Relaxed surfaces of ReZr6Ti2 (C2/m)

Miller indices refer to the conventional cell with roughly a = 10.3 Å, b = 4.7 Å, c = 9.0 Å, beta = 119.8°. A slab's termination, or an adsorbate's site, needn't be the most stable one. Unless it was free, the lattice is the bulk crystal's, which may come from another functional.

A (010) slab (5 Re, 10 Ti and 30 Zr atoms), relaxed in r2SCAN:
45
Lattice="8.9683 0 0 3.8847 8.8988 0 0 0 24.4116" pbc="T T F"
Zr 6.276 0.191 7.52
Zr 6.577 8.708 7.52
Ti 8.375 2.499 7.55
Zr 5.458 3.227 7.615
Zr 7.395 5.672 7.615
Ti 4.478 6.4 7.55
Re 0 0 7.73
Zr 2.272 2.931 7.654
Zr 10.581 5.968 7.654
Zr 4.14 1.505 9.704
Zr 8.713 7.394 9.704
Ti 7.053 1.87 9.815
Zr 9.286 4.259 9.807
Re 6.427 4.449 9.83
Zr 3.567 4.64 9.807
Ti 5.8 7.029 9.815
Zr 1.043 1.261 9.899
Zr 11.81 7.637 9.899
Re 0 0 12.206
Zr 6.118 0.221 12.206
Ti 8.297 2.529 12.206
Zr 2.255 2.935 12.206
Zr 5.401 3.223 12.206
Zr 7.452 5.676 12.206
Zr 10.598 5.964 12.206
Ti 4.556 6.369 12.206
Zr 6.735 8.678 12.206
Zr 1.043 1.261 14.513
Zr 11.81 7.637 14.513
Ti 7.053 1.87 14.597
Zr 9.286 4.259 14.605
Re 6.427 4.449 14.581
Zr 3.567 4.64 14.605
Ti 5.8 7.029 14.597
Zr 4.14 1.505 14.708
Zr 8.713 7.394 14.708
Re 0 0 16.682
Zr 2.272 2.931 16.758
Zr 5.458 3.227 16.796
Zr 7.395 5.672 16.796
Zr 10.581 5.968 16.758
Zr 6.276 0.191 16.892
Ti 8.375 2.499 16.861
Ti 4.478 6.4 16.861
Zr 6.577 8.708 16.892

A (40-3) slab (5 Re, 10 Ti and 30 Zr atoms), relaxed in r2SCAN:
45
Lattice="4.7058 0 0 -2.3529 16.867 0 0 0 25.0759" pbc="T T F"
Ti 2.353 9.027 7.594
Zr 2.353 1.566 7.789
Zr 0 3.731 7.91
Zr 2.353 5.926 7.94
Zr 0 10.898 7.883
Zr 2.353 13.163 7.941
Zr 0 15.352 7.908
Re 0 0.025 8.067
Ti 0 7.817 8.133
Ti 0 1.664 9.904
Zr 0 13.121 10.025
Zr 2.353 3.58 10.106
Zr 0 5.716 10.149
Zr 2.353 11.054 10.088
Zr 2.353 7.806 10.227
Re 0 9.44 10.162
Zr 2.353 15.241 10.192
Ti 2.353 0.332 10.469
Ti 0 11.018 12.249
Re 2.353 1.967 12.538
Zr 0 3.557 12.476
Zr 2.353 5.672 12.526
Zr 0 7.874 12.5
Zr 0 0.378 12.6
Zr 2.353 12.928 12.576
Zr 0 15.13 12.55
Ti 2.353 9.784 12.827
Ti 2.353 3.603 14.606
Zr 0 12.995 14.849
Zr 0 5.56 14.884
Re 2.353 11.362 14.914
Zr 2.353 15.085 14.927
Zr 2.353 0.354 14.97
Zr 0 9.747 14.988
Zr 2.353 7.68 15.051
Ti 0 2.271 15.172
Ti 2.353 12.985 16.942
Re 0 3.91 17.009
Zr 0 7.638 17.135
Zr 0 14.876 17.136
Zr 0 0.204 17.166
Zr 2.353 5.45 17.168
Zr 2.353 9.903 17.192
Zr 2.353 2.368 17.287
Ti 0 11.775 17.482

A (11-3) slab (5 Re, 10 Ti and 30 Zr atoms), relaxed in r2SCAN:
45
Lattice="5.6386 0 0 -1.3435 13.4555 0 0 0 25.2306" pbc="T T F"
Zr 0.604 2.497 7.387
Ti 3.454 1.295 7.711
Zr 3.643 4.329 7.683
Zr 0.66 5.942 7.711
Zr 3.599 7.467 7.81
Zr 3.76 10.734 7.837
Ti 0.929 12.261 7.8
Zr 0.8 9.199 7.969
Re 4.284 13.421 7.987
Zr 1.659 4.075 9.905
Zr 1.511 0.922 10.028
Zr 4.518 2.553 10.004
Re 2.251 10.02 10.137
Ti -0.061 11.306 10.096
Zr 2.767 12.795 10.07
Ti 4.557 8.777 10.168
Zr 4.578 5.729 10.325
Zr 1.834 7.201 10.278
Zr 0.741 9.293 12.527
Zr 3.656 10.726 12.482
Zr 5.354 0.51 12.642
Ti 2.665 5.235 12.62
Re 0.368 6.48 12.615
Ti 3.709 7.726 12.611
Zr 1.021 12.451 12.588
Zr 2.718 2.235 12.749
Zr -0.006 3.668 12.704
Zr 1.797 7.232 14.906
Zr 4.54 5.76 14.953
Ti 0.797 1.655 15.135
Re 4.124 2.94 15.094
Ti 1.817 4.184 15.063
Zr 3.607 0.166 15.161
Zr 1.856 10.408 15.227
Zr -0.775 12.038 15.202
Zr 4.715 8.886 15.326
Re 0.746 12.995 17.244
Zr -0.064 3.762 17.261
Ti 5.445 0.7 17.43
Zr 2.614 2.227 17.393
Zr 2.775 5.493 17.421
Zr 0.076 7.019 17.52
Zr 2.731 8.632 17.547
Ti 2.92 11.666 17.52
Zr 0.132 10.464 17.843

A (001) slab (4 Re, 8 Ti and 24 Zr atoms), relaxed in r2SCAN with the first 16 atoms held:
36
Lattice="4.7058 0 0 0 10.2485 0 0 0 30.5744" pbc="T T F"
Re 0 4.449 11.851
Re 2.353 9.573 11.851
Ti 0 1.935 12.533
Ti 2.353 7.059 12.533
Zr 2.353 3.889 13.348
Zr 0 9.013 13.348
Zr 2.353 0.914 14.212
Zr 0 6.038 14.212
Zr 0 3.046 15.287
Zr 2.353 8.171 15.287
Zr 0 0.051 16.201
Zr 2.353 5.175 16.201
Zr 2.353 2.183 17.276
Zr 0 7.307 17.276
Zr 0 4.333 18.14
Zr 2.353 9.457 18.14
Zr 0 8.891 7.661
Zr 0 6.099 8.423
Zr 2.353 0.681 8.57
Zr 2.353 7.971 9.467
Zr 0 2.876 9.615
Zr 2.353 5.024 10.332
Zr 0 10.139 10.361
Ti 2.353 1.845 11.136
Ti 0 6.97 11.11
Ti 0 1.178 18.921
Ti 2.353 6.323 19.025
Re 2.353 3.773 19.67
Re 0 8.9 19.666
Ti 2.353 1.184 20.311
Ti 0 6.363 20.336
Zr 2.353 8.327 21.133
Zr 0 3.192 21.158
Zr 0 0.272 21.847
Zr 2.353 5.222 21.901
Zr 2.353 2.323 22.857

A (310) slab (5 Re, 10 Ti and 30 Zr atoms), relaxed in r2SCAN:
45
Lattice="8.7225 0 0 2.6134 8.5791 0 0 0 25.7903" pbc="T T F"
Zr 3.701 4.697 7.617
Ti 6.793 5.251 7.679
Zr 9.315 3.685 7.812
Zr 5.953 2.545 7.85
Zr 3.068 1.539 7.969
Zr 8.579 0.096 8.094
Re 10.199 6.197 8.206
Zr 8.032 7.965 8.208
Ti 5.046 7.165 8.37
Ti 3.058 6.414 10.147
Zr 7.865 2.496 10.166
Zr 2.393 3.572 10.214
Zr 5.472 4.629 10.215
Zr 8.673 5.551 10.299
Re 6.484 7.362 10.426
Zr 1.59 0.568 10.521
Zr 4.758 1.5 10.554
Ti 9.866 8.263 10.758
Ti 7.903 7.631 12.555
Zr 4.867 6.846 12.714
Zr 10.426 5.949 12.845
Re 0 0 12.895
Zr 0.91 2.63 12.945
Zr 4.12 3.826 12.884
Zr 7.216 4.754 12.906
Zr 6.469 1.734 13.076
Ti 3.433 0.948 13.235
Ti 1.47 0.316 15.032
Zr 6.578 7.079 15.237
Zr 9.746 8.012 15.269
Re 4.852 1.217 15.364
Zr 2.663 3.028 15.492
Ti 8.278 2.165 15.643
Zr 5.864 3.95 15.575
Zr 8.943 5.007 15.576
Zr 3.471 6.083 15.625
Ti 6.29 1.414 17.42
Zr 3.304 0.614 17.583
Re 1.137 2.382 17.584
Zr 2.757 8.483 17.696
Zr 8.268 7.04 17.821
Zr 5.383 6.034 17.94
Zr 2.021 4.894 17.979
Ti 4.543 3.328 18.111
Zr 7.635 3.882 18.174

A (203) slab (12 Re, 24 Ti and 72 Zr atoms), relaxed in r2SCAN:
108
Lattice="9.4116 0 0 2.3529 21.2961 0 0 0 26.2425" pbc="T T F"
Zr 2.348 11.869 7.684
Zr 7.063 11.86 7.686
Zr 7.059 16.443 7.833
Zr 4.72 14.137 7.903
Zr 9.398 14.141 7.907
Zr 2.355 16.408 7.901
Ti 4.624 18.543 7.961
Ti 9.497 18.543 7.957
Re 2.356 21.014 8.044
Zr 9.411 2.283 9.137
Ti 7.057 19.028 9.123
Zr 4.687 21.284 9.114
Zr 9.434 21.283 9.111
Zr 4.708 2.451 9.288
Zr 2.37 4.732 9.423
Zr 7.042 4.729 9.424
Re 4.715 16.469 9.393
Re 9.403 16.478 9.393
Ti 2.354 19.03 9.361
Zr 4.706 7.012 9.532
Zr 9.411 7.024 9.519
Zr 4.706 11.671 9.583
Zr 9.412 11.671 9.593
Zr 2.358 9.43 9.699
Zr 7.054 9.43 9.701
Ti 2.359 13.862 9.664
Ti 7.054 13.856 9.674
Ti 4.702 14.377 10.987
Ti 9.416 14.379 10.971
Zr 7.052 16.487 11.035
Zr 4.795 18.88 11.044
Zr 9.321 18.885 11.033
Zr 2.362 16.492 11.059
Zr 9.415 0.049 11.155
Zr 4.704 0.052 11.183
Zr 2.353 2.319 11.236
Zr 7.059 2.312 11.237
Re 2.353 11.714 11.187
Re 7.059 11.714 11.194
Zr 9.411 4.618 11.432
Zr 4.707 4.652 11.488
Zr 2.349 6.948 11.51
Zr 7.062 6.948 11.51
Ti 4.706 9.047 11.556
Ti 9.411 9.046 11.553
Ti 2.36 9.682 12.826
Ti 7.052 9.681 12.826
Zr 4.707 11.764 12.834
Zr 9.411 11.755 12.857
Zr 2.334 13.995 12.859
Zr 7.079 14.008 12.863
Re 4.705 7 13.135
Re 9.412 6.976 13.108
Zr 4.706 16.489 13.125
Zr 9.411 16.472 13.098
Zr 2.353 18.783 13.118
Zr 7.059 18.8 13.144
Zr 4.707 2.221 13.386
Zr 9.41 2.212 13.408
Ti 2.346 4.294 13.417
Ti 7.066 4.295 13.417
Zr 4.724 21.277 13.383
Zr 9.391 21.264 13.379
Ti 4.706 4.93 14.69
Ti 9.411 4.929 14.686
Zr 2.356 7.028 14.733
Zr 7.055 7.028 14.733
Zr 9.411 9.324 14.754
Zr 4.707 9.358 14.811
Re 7.059 2.262 15.049
Zr 2.353 11.657 15.006
Zr 7.058 11.664 15.005
Re 2.352 2.262 15.055
Zr 4.702 13.927 15.088
Zr 9.413 13.924 15.059
Zr 2.264 16.392 15.199
Zr 7.149 16.388 15.209
Zr 4.696 18.78 15.183
Zr 9.418 18.785 15.208
Ti 2.357 20.895 15.255
Ti 7.055 20.893 15.272
Zr 2.348 4.546 16.544
Zr 7.064 4.546 16.542
Ti 2.347 0.114 16.578
Ti 7.063 0.12 16.569
Zr 4.706 2.305 16.649
Zr 9.412 2.305 16.66
Zr 4.706 6.952 16.724
Zr 9.411 6.964 16.711
Zr 2.336 9.244 16.819
Zr 7.075 9.247 16.819
Re 2.344 18.803 16.85
Re 7.067 18.794 16.85
Ti 4.704 16.243 16.882
Zr 9.41 11.525 16.954
Zr 4.706 11.693 17.106
Zr 2.372 13.989 17.129
Zr 7.036 13.989 17.132
Ti 9.413 16.244 17.119
Re 4.703 14.258 18.198
Ti 2.435 16.729 18.281
Ti 6.973 16.729 18.286
Zr 4.704 18.864 18.341
Zr 2.339 21.135 18.34
Zr 7.073 21.131 18.336
Zr 9.411 18.83 18.409
Zr 2.357 2.107 18.559
Zr 7.054 2.116 18.557

A (10-1) slab (3 Re, 6 Ti and 18 Zr atoms), relaxed in r2SCAN:
27
Lattice="4.7058 0 0 0 9.7098 0 0 0 26.4366" pbc="T T F"
Ti 0 8.003 7.629
Zr 2.353 5.731 7.918
Zr 0 3.65 8.369
Zr 2.353 1.503 8.603
Re 0 0.048 9.263
Zr 2.353 8.246 9.545
Zr 0 6.225 9.919
Zr 2.353 4.022 10.475
Ti 0 2.083 10.709
Ti 2.353 0.985 11.619
Zr 0 8.75 11.858
Zr 2.353 6.636 12.265
Zr 0 4.589 12.753
Re 2.353 3.061 13.218
Zr 0 1.532 13.684
Zr 2.353 9.196 14.172
Zr 0 7.082 14.578
Ti 2.353 5.137 14.817
Ti 0 4.039 15.728
Zr 2.353 2.099 15.962
Zr 0 9.607 16.518
Zr 2.353 7.585 16.891
Re 0 6.074 17.173
Zr 2.353 4.618 17.834
Zr 0 2.472 18.068
Zr 2.353 0.39 18.518
Ti 0 7.828 18.808

A (201) slab (4 Re, 8 Ti and 24 Zr atoms), relaxed in r2SCAN with the first 14 atoms held:
36
Lattice="4.7058 0 0 2.3529 12.3401 0 0 0 28.3314" pbc="T T F"
Ti 2.353 10.82 11.731
Zr 4.706 5.642 12.021
Zr 2.353 3.309 12.532
Re 4.706 8.365 12.849
Zr 4.706 1.081 13.166
Zr 4.706 11.088 13.678
Ti 2.353 5.91 13.967
Zr 2.353 8.876 14.364
Zr 4.706 3.879 14.568
Ti 4.706 6.845 14.965
Zr 2.353 1.667 15.254
Zr 2.353 11.674 15.766
Re 2.353 4.39 16.083
Zr 4.706 9.446 16.4
Ti 4.706 1.675 7.83
Zr 4.706 11.792 8.166
Ti 2.353 2.091 8.879
Zr 2.353 9.602 8.899
Zr 4.706 7.267 9.403
Re 2.353 12.283 9.64
Zr 2.353 5.056 9.966
Zr 4.706 2.886 10.472
Ti 4.706 9.827 10.656
Zr 2.353 0.424 11.179
Zr 2.353 7.832 11.32
Zr 2.353 7.185 16.939
Ti 4.706 1.99 17.098
Zr 4.706 4.931 17.593
Zr 4.706 12.203 17.789
Ti 2.353 2.85 18.234
Zr 2.353 10.116 18.478
Zr 4.706 7.723 18.888
Re 4.706 0.604 19.195
Zr 2.353 5.491 19.462
Zr 4.706 3.102 20.022
Zr 2.353 0.778 20.595

A (111) slab (4 Re, 8 Ti and 24 Zr atoms), relaxed in r2SCAN:
36
Lattice="5.6386 0 0 2.0791 9.9122 0 0 0 27.5715" pbc="T T F"
Ti 5.828 9.747 7.602
Zr 1.453 2.052 7.943
Zr 5.275 5.017 8.056
Zr 3.416 7.739 8.166
Re 0.022 0.014 9.029
Zr 4.163 2.362 9.378
Zr 2.394 4.936 9.451
Zr 6.216 7.544 9.63
Ti 2.435 0.043 9.982
Ti 1.41 2.477 10.851
Zr 5.137 4.885 11.129
Zr 3.333 7.489 11.236
Zr 5.166 0.289 11.697
Re 3.674 2.617 12.141
Zr 2.187 4.971 12.637
Zr 6.04 7.583 12.799
Zr 2.248 0.374 13.125
Ti 5.961 2.753 13.381
Ti 5.064 5.185 14.19
Zr 3.138 7.563 14.446
Zr 4.985 0.355 14.772
Zr 3.2 2.967 14.934
Re 1.712 5.321 15.43
Zr 5.859 7.649 15.874
Zr 2.053 0.449 16.336
Zr 5.888 3.053 16.443
Ti 3.976 5.461 16.721
Ti 2.951 7.895 17.59
Zr 4.808 0.394 17.941
Zr 2.992 3.002 18.121
Zr 1.223 5.576 18.193
Re 5.364 7.924 18.543
Zr 1.971 0.198 19.405
Zr 5.75 2.921 19.516
Zr 3.933 5.885 19.628
Ti 7.276 8.103 19.969

A (20-3) slab (4 Re, 8 Ti and 24 Zr atoms), relaxed in r2SCAN:
36
Lattice="4.7058 0 0 -2.3529 13.4156 0 0 0 25.9032" pbc="T T F"
Zr 0 5.312 7.611
Zr 2.353 10.231 7.643
Ti 2.353 1.936 7.655
Zr 2.353 13.279 8.587
Re 2.353 4.173 8.677
Zr 0 8.375 8.77
Zr 0 11.437 9.294
Zr 0 2.807 9.368
Ti 2.353 6.598 9.358
Zr 2.353 0.999 10.375
Ti 0 5.829 10.5
Zr 2.353 9.685 10.548
Zr 2.353 4.061 11.425
Re 0 8.306 11.462
Zr 2.353 12.594 11.628
Zr 2.353 6.997 12.342
Ti 0 10.788 12.361
Zr 0 2.229 12.487
Zr 0 5.218 13.416
Ti 2.353 10.075 13.542
Zr 2.353 0.451 13.562
Zr 0 8.269 14.275
Re 2.353 12.557 14.441
Zr 2.353 3.387 14.478
Ti 0 1.619 15.403
Zr 0 11.178 15.355
Zr 2.353 6.448 15.529
Ti 2.353 0.85 16.546
Zr 0 4.641 16.535
Zr 2.353 9.426 16.61
Zr 2.353 12.488 17.133
Re 2.353 3.275 17.226
Zr 0 7.584 17.316
Ti 2.353 5.512 18.249
Zr 0 2.135 18.292
Zr 0 10.632 18.26

A (31-1) slab (8 Re, 16 Ti and 48 Zr atoms), relaxed in r2SCAN:
72
Lattice="8.7225 0 0 4.1205 15.6638 0 0 0 25.9949" pbc="T T F"
Re 4.09 15.508 8.063
Ti 2.995 7.134 8.286
Zr 6.341 14.148 8.296
Ti 9.468 14.961 8.26
Zr 8.694 6.291 8.431
Zr 11.858 13.198 8.59
Zr 5.452 5.557 8.684
Zr 2.283 4.433 8.835
Zr 8.686 12.221 8.825
Zr 7.951 3.397 9.035
Zr 5.633 11.158 9.03
Zr 4.691 2.191 9.292
Zr 11.103 9.979 9.324
Zr 1.569 1.319 9.496
Zr 7.94 9.108 9.528
Ti 7.162 0.525 9.743
Ti 4.936 8.343 9.709
Re 7.928 15.363 10.22
Re 10.196 7.533 10.295
Ti 4.501 14.596 10.812
Ti 6.795 6.733 10.939
Zr 10.143 13.752 11.03
Zr 3.759 5.977 11.062
Zr 9.302 5.029 11.34
Zr 6.95 12.849 11.258
Zr 6.086 3.926 11.362
Zr 3.806 11.756 11.373
Zr 9.344 10.808 11.645
Zr 2.95 3.005 11.66
Zr 8.546 1.959 11.998
Zr 6.218 9.762 11.972
Zr 5.373 1.014 12.231
Ti 2.321 0.161 12.301
Zr 3.077 8.846 12.286
Ti 8.722 8.028 12.367
Re 11.737 15.068 12.95
Re 5.315 7.249 13.045
Ti 8.33 14.288 13.627
Ti 1.888 6.491 13.694
Zr 5.252 13.47 13.709
Zr 7.559 5.638 13.764
Zr 4.385 4.693 13.997
Zr 10.834 12.554 14.023
Zr 1.259 3.647 14.335
Zr 7.708 11.508 14.35
Zr 6.846 2.727 14.633
Zr 4.523 10.56 14.622
Zr 3.63 1.624 14.655
Zr 10.102 9.467 14.737
Zr 0.45 0.675 14.933
Zr 6.909 8.564 14.965
Ti 10.257 15.583 15.056
Ti 3.828 7.72 15.183
Re 6.856 14.783 15.7
Re 9.124 6.953 15.775
Ti 5.77 6.127 16.252
Ti 12.116 13.973 16.286
Zr 2.64 5.333 16.499
Zr 9.112 13.208 16.467
Zr 8.241 4.461 16.703
Zr 5.949 12.337 16.671
Zr 4.98 3.255 16.96
Zr 11.419 11.158 16.965
Zr 1.926 2.219 17.16
Zr 8.366 10.095 17.17
Zr 7.479 1.096 17.311
Zr 5.194 9.118 17.405
Zr 4.238 0.361 17.564
Ti 7.584 7.355 17.735
Zr 10.712 8.168 17.699
Ti 5.335 15.182 17.709
Re 4.24 6.808 17.932

A (20-1) slab (3 Re, 6 Ti and 18 Zr atoms), relaxed in r2SCAN with the first 12 atoms held:
27
Lattice="4.7058 0 0 -2.3529 7.8165 0 0 0 29.6575" pbc="T T F"
Zr 2.353 5.601 11.947
Ti 0 0.897 12.605
Ti 0 7.362 12.819
Zr 2.353 2.658 13.477
Zr 0 4.714 14.165
Zr 2.353 6.719 14.836
Re 2.353 0.443 15.265
Zr 0 1.983 15.693
Zr 2.353 3.988 16.365
Zr 0 6.044 17.052
Ti 2.353 1.34 17.71
Ti 2.353 7.805 17.924
Ti 2.353 0.925 7.814
Ti 2.353 7.123 7.799
Zr 0 2.238 8.464
Zr 2.353 4.286 9.15
Zr 0 6.292 9.606
Re 0 0.043 10.147
Zr 2.353 1.613 10.646
Zr 0 3.621 11.208
Zr 0 3.095 18.672
Zr 2.353 5.13 19.416
Zr 0 7.186 19.977
Re 0 0.912 20.281
Zr 2.353 2.35 20.916
Zr 0 4.508 21.36
Zr 2.353 6.75 21.998

A (31-2) slab (8 Re, 16 Ti and 48 Zr atoms), relaxed in r2SCAN:
72
Lattice="8.7225 0 0 3.0143 16.0451 0 0 0 25.7336" pbc="T T F"
Zr 7.744 3.602 7.985
Zr 9.194 11.621 7.974
Re 8.713 0.049 8.115
Ti 6.794 7.453 8.433
Ti 8.407 15.567 8.443
Zr 4.73 2.719 8.482
Zr 6.262 10.673 8.507
Zr 5.245 14.9 8.714
Zr 1.551 1.979 8.946
Zr 3.78 6.807 8.867
Zr 3.043 9.971 9.017
Ti 8.781 9.153 9.305
Ti 7.154 1.239 9.444
Zr 9.202 5.955 9.421
Zr 10.76 13.963 9.415
Zr 6.128 5.103 9.932
Zr 7.632 13.153 9.88
Re 3.835 0.686 10.102
Re 5.306 8.684 10.149
Zr 3.048 4.325 10.496
Zr 4.56 12.288 10.521
Ti 0.402 0.112 10.954
Zr 10.043 11.309 11.022
Zr 8.565 3.349 11.077
Ti 1.923 8.161 11.051
Zr 7.578 7.47 11.435
Zr 9.064 15.464 11.482
Zr 5.376 2.559 11.632
Zr 6.909 10.573 11.653
Ti 2.324 1.822 11.931
Zr 4.412 6.714 12.02
Ti 3.834 9.883 11.969
Zr 5.888 14.743 11.969
Zr 1.197 5.759 12.577
Zr 2.717 13.769 12.576
Re 7.606 1.323 12.847
Re 9.134 9.358 12.887
Zr 6.82 4.923 13.157
Zr 8.315 12.958 13.157
Zr 3.605 3.967 13.713
Ti 4.183 0.799 13.765
Ti 5.693 8.86 13.803
Zr 5.143 11.984 13.765
Zr 1.108 0.109 14.081
Zr 2.641 8.123 14.102
Zr 9.161 3.211 14.299
Zr 10.69 11.263 14.252
Ti 6.094 2.52 14.683
Zr 8.175 7.332 14.656
Zr 9.711 15.417 14.711
Ti 7.615 10.569 14.779
Zr 4.969 6.356 15.238
Zr 6.472 14.439 15.212
Re 2.711 1.998 15.585
Re 4.183 9.995 15.631
Zr 1.889 5.579 15.802
Zr 3.399 13.574 15.854
Zr 7.538 4.726 16.313
Ti 9.585 9.442 16.29
Zr 8.994 12.764 16.319
Ti 7.958 1.528 16.428
Zr 4.974 0.71 16.717
Zr 6.466 8.702 16.788
Zr 4.238 3.875 16.867
Zr 5.786 11.826 17.02
Zr 1.755 0.009 17.227
Ti 1.223 3.228 17.301
Zr 3.287 7.963 17.252
Ti 2.624 11.16 17.291
Re 8.026 10.633 17.619
Zr 8.996 7.079 17.748
Zr 10.56 15.105 17.759

A (110) slab (3 Re, 6 Ti and 18 Zr atoms), relaxed in r2SCAN:
27
Lattice="5.6386 0 0 -1.5958 8.0054 0 0 0 26.3309" pbc="T T F"
Zr -0.239 6.269 7.653
Zr 4.374 3.217 7.812
Ti 3.561 0.393 7.923
Zr 2.593 5.55 8.893
Zr 1.499 2.38 9.008
Re -1.551 7.968 9.171
Ti 0.77 7.498 10.181
Zr -0.302 4.755 10.271
Zr 4.176 1.871 10.486
Zr 2.38 4.14 11.642
Zr 3.597 7.039 11.768
Ti 1.386 1.409 11.963
Zr 0.671 6.555 13.091
Re 3.675 0.992 13.165
Zr -0.556 3.433 13.24
Ti 0.325 0.575 14.368
Zr 2.158 2.95 14.563
Zr 3.374 5.849 14.689
Zr 3.174 0.113 15.844
Ti 4.984 2.491 16.15
Zr 0.418 5.234 16.06
Re 1.666 2.02 17.16
Zr -1.383 7.609 17.323
Zr 3.161 4.439 17.438
Ti 3.789 1.59 18.408
Zr 1.38 6.772 18.519
Zr 0.354 3.72 18.678

A (001) slab (6 Re, 12 Ti and 36 Zr atoms), relaxed in r2SCAN:
54
Lattice="4.7058 0 0 -2.3529 15.3727 0 0 0 31.4884" pbc="T T F"
Zr 2.353 14.062 7.664
Zr 2.353 11.266 8.451
Zr 2.353 0.69 8.611
Zr 0 13.119 9.461
Zr 0 2.84 9.639
Zr 2.353 8.082 9.635
Zr 2.353 5.032 10.334
Zr 0 10.182 10.347
Zr 2.353 15.274 10.404
Ti 0 6.978 11.108
Ti 2.353 12.115 11.126
Ti 2.353 1.873 11.152
Re 0 4.447 11.809
Re 2.353 9.558 11.826
Re 0 14.709 11.873
Ti 2.353 7.011 12.454
Ti 0 12.191 12.538
Ti 0 1.946 12.591
Zr 2.353 3.902 13.329
Zr 0 8.997 13.339
Zr 2.353 14.119 13.374
Zr 2.353 0.914 14.214
Zr 0 6.055 14.209
Zr 2.353 11.146 14.208
Zr 0 3.053 15.3
Zr 2.353 8.158 15.268
Zr 0 13.286 15.288
Zr 0 0.045 16.188
Zr 2.353 5.184 16.2
Zr 0 10.312 16.22
Zr 2.353 2.183 17.275
Zr 0 7.324 17.28
Zr 2.353 12.415 17.279
Zr 0 4.351 18.114
Zr 2.353 9.473 18.15
Zr 0 14.568 18.159
Ti 0 1.151 18.898
Ti 2.353 6.279 18.95
Ti 0 11.459 19.035
Re 2.353 3.761 19.615
Re 0 8.912 19.662
Re 2.353 14.022 19.68
Ti 2.353 1.224 20.336
Ti 0 6.355 20.362
Ti 2.353 11.492 20.38
Zr 0 3.196 21.084
Zr 2.353 8.288 21.142
Zr 0 13.438 21.154
Zr 0 0.258 21.85
Zr 0 10.388 21.854
Zr 2.353 5.351 22.028
Zr 2.353 2.407 22.877
Zr 0 7.204 23.038
Zr 0 4.408 23.825

A (20-1) slab (6 Re, 12 Ti and 36 Zr atoms), relaxed in r2SCAN:
54
Lattice="4.7058 0 0 0 15.6329 0 0 0 30.5292" pbc="T T F"
Ti 2.353 7.202 7.833
Ti 0 8.83 7.835
Zr 0 2.008 8.542
Zr 2.353 10.099 8.463
Zr 0 12.085 9.085
Zr 2.353 4.31 9.165
Zr 0 6.355 9.634
Zr 2.353 14.275 9.568
Re 2.353 7.92 10.177
Re 0 0.07 10.269
Zr 2.353 1.59 10.575
Zr 0 9.531 10.675
Zr 0 3.595 11.128
Zr 2.353 11.553 11.14
Zr 0 13.488 11.827
Zr 2.353 5.636 11.899
Ti 2.353 8.795 12.631
Ti 0 0.956 12.685
Ti 0 7.393 12.784
Ti 2.353 15.188 12.755
Zr 2.353 2.669 13.534
Zr 0 10.469 13.546
Zr 0 4.711 14.128
Zr 2.353 12.515 14.158
Zr 2.353 6.723 14.802
Zr 0 14.528 14.798
Re 2.353 0.439 15.257
Re 0 8.263 15.272
Zr 0 1.98 15.727
Zr 2.353 9.807 15.732
Zr 2.353 3.991 16.401
Zr 0 11.82 16.371
Zr 0 6.033 16.995
Zr 2.353 13.866 16.983
Ti 2.353 1.309 17.745
Ti 2.353 7.746 17.844
Ti 0 9.147 17.774
Ti 0 15.54 17.898
Zr 0 3.066 18.63
Zr 2.353 10.847 18.702
Zr 2.353 5.107 19.401
Zr 0 12.783 19.389
Zr 2.353 14.804 19.854
Zr 0 7.112 19.954
Re 2.353 8.632 20.26
Re 0 0.782 20.352
Zr 2.353 2.347 20.895
Zr 0 10.06 20.961
Zr 0 4.392 21.364
Zr 2.353 12.251 21.444
Zr 2.353 6.695 21.987
Zr 0 14.237 22.066
Ti 0 1.501 22.696
Ti 2.353 15.505 22.694
